Relaxed surfaces of CsLiCrO4 (F-43m)

Miller indices refer to the conventional cell with roughly a = 8.1 Å. A slab's termination, or an adsorbate's site, needn't be the most stable one. Unless it was free, the lattice is the bulk crystal's, which may come from another functional.

A (110) slab (4 Cr, 4 Cs, 4 Li and 16 O atoms), relaxed in r2SCAN with the first 12 atoms held:
28
Lattice="5.7382 0 0 0 8.1151 0 0 0 27.66" pbc="T T F"
Cs 2.869 0 12.395
Cr 2.869 4.058 12.395
O 1.533 5.002 12.395
O 4.205 5.002 12.395
Li 0 6.086 12.395
O 2.869 3.113 13.732
O 0 7.17 13.928
Cr 0 0 15.265
O 1.336 0.945 15.265
O 4.402 0.945 15.265
Li 2.869 2.029 15.265
Cs 0 4.058 15.265
O 0 7.008 8.41
O 1.322 0.969 9.506
O 4.416 0.969 9.506
Cr 0 8.107 9.582
Li 2.869 1.829 9.657
Cs 0 4.155 9.722
O 2.869 3.151 11.018
O 0 7.302 11.025
O 2.869 3.245 16.635
O 0 7.209 16.642
Cs 2.869 0.098 17.938
Li 0 5.887 18.003
Cr 2.869 4.049 18.078
O 1.547 5.027 18.154
O 4.191 5.027 18.154
O 2.869 2.95 19.25

A (111) slab (6 Cr, 6 Cs, 6 Li and 24 O atoms), relaxed in r2SCAN with the first 16 atoms held:
42
Lattice="5.7382 0 0 0 9.9389 0 0 0 30.4357" pbc="T T F"
Cs 2.869 1.656 12.875
Cs 0 6.626 12.875
Li 0 0 14.047
Li 2.869 4.969 14.047
O 0 1.77 14.672
O 1.336 4.085 14.672
O 4.402 4.085 14.672
O 2.869 6.739 14.672
O 1.533 9.054 14.672
O 4.205 9.054 14.672
Cr 0 3.313 15.218
Cr 2.869 8.282 15.218
O 0 3.313 16.855
O 2.869 8.282 16.855
Cs 0 0 17.56
Cs 2.869 4.969 17.56
Cs 0 3.128 8.692
Li 0 6.574 9.51
Li 2.869 1.439 9.645
O 1.511 5.536 9.677
O 4.227 5.536 9.677
O 1.306 0.649 9.814
O 4.433 0.649 9.814
O 2.869 3.254 9.806
O 0 8.256 10.12
Cr 2.869 4.845 10.297
Cr 0 9.843 10.476
O 2.869 4.93 11.919
O 0 0.101 12.085
Li 0 3.259 18.698
Li 2.869 8.285 19.056
O 1.528 2.42 19.243
O 4.211 2.42 19.243
O 0 5.005 19.169
O 1.327 7.319 19.184
O 4.411 7.319 19.184
O 2.869 0.135 19.494
Cr 0 6.544 19.761
Cr 2.869 1.719 19.892
O 0 6.452 21.368
O 2.869 1.966 21.494
Cs 0 3.391 21.839

A (100) slab (8 Cr, 8 Cs, 8 Li and 32 O atoms), relaxed in r2SCAN:
56
Lattice="8.1151 0 0 0 8.1151 0 0 0 32.6102" pbc="T T F"
Li 6.086 2.029 8.34
O 7.219 0.897 9.047
O 4.954 3.161 9.047
O 3.1 5.015 9.584
O 0.957 7.158 9.584
Cr 8.031 0.084 10.24
Cr 4.142 3.973 10.24
Cs 0.24 4.297 10.427
Cs 3.818 7.875 10.427
O 0.751 1.146 11.18
O 3.306 2.912 11.18
O 5.203 4.809 11.18
O 6.969 7.364 11.18
Li 2.029 2.029 12.248
Li 6.086 6.086 12.248
O 2.943 0.773 13.341
O 1.114 3.285 13.341
O 7.343 5.172 13.341
O 4.83 7.001 13.341
Cs 8.086 0.029 14.242
Cs 4.086 4.029 14.242
Cr 0.077 4.134 14.284
Cr 3.981 8.038 14.284
O 5.004 0.946 15.047
O 7.169 3.111 15.047
O 0.93 4.988 15.39
O 3.128 7.185 15.39
Li 6.086 2.029 16.168
Li 2.029 6.086 16.442
O 7.185 0.93 17.22
O 4.988 3.128 17.22
O 3.111 5.004 17.563
O 0.946 7.169 17.563
Cr 8.038 0.077 18.326
Cr 4.134 3.981 18.326
Cs 0.029 4.086 18.368
Cs 4.029 8.086 18.368
O 0.773 1.114 19.269
O 3.285 2.943 19.269
O 5.172 4.83 19.269
O 7.001 7.343 19.269
Li 2.029 2.029 20.362
Li 6.086 6.086 20.362
O 2.912 0.751 21.431
O 1.146 3.306 21.431
O 7.364 5.203 21.431
O 4.809 6.969 21.431
Cs 7.875 0.24 22.183
Cs 4.297 3.818 22.183
Cr 0.084 4.142 22.37
Cr 3.973 8.031 22.37
O 5.015 0.957 23.026
O 7.158 3.1 23.026
O 0.897 4.954 23.563
O 3.161 7.219 23.563
Li 2.029 6.086 24.27

A (210) slab (6 Cr, 6 Cs, 6 Li and 24 O atoms), relaxed in r2SCAN with the first 15 atoms held:
42
Lattice="8.1151 0 0 -4.0575 9.0729 0 0 0 27.9885" pbc="T T F"
Li 2.029 8.166 12.18
O 0.945 2.237 12.54
O 3.113 6.712 12.664
Cs 0 5.444 13.087
Cr 4.058 5.444 13.087
O 3.113 4.176 13.51
O 0.945 8.65 13.634
Li 2.029 2.722 13.994
O 5.002 5.866 14.355
O 3.113 1.268 14.479
Cs 0 0 14.902
Cr 4.058 0 14.902
O -0.945 7.805 15.324
O 0.945 3.207 15.448
Li -2.029 6.351 15.809
O 1.144 6.773 8.349
Li 2.191 0.917 8.746
O -0.624 8.748 8.768
Cr 0.062 7.364 9.381
O -1.124 6.254 9.703
Cs 3.905 7.255 9.746
O 1.016 1.43 9.976
Li -1.755 4.732 10.529
O 0.86 7.732 10.77
O -0.932 3.098 10.853
Cr 0.038 1.837 11.249
O 7.215 0.549 11.62
Cs 4.213 1.789 11.688
O 4.98 5.02 11.763
O 4.989 0.412 16.173
O -0.8 5.068 16.221
Cr -0.073 3.663 16.666
O 6.898 2.508 16.919
O 4.635 6.814 16.86
Cs 3.762 3.869 16.981
Li 6.27 0.9 17.525
O 0.796 3.933 17.993
O 3.05 8.541 18.199
Cr 4.103 7.262 18.375
Cs 0.296 6.869 18.663
O 3.283 5.999 18.99
O -2.736 7.632 19.285
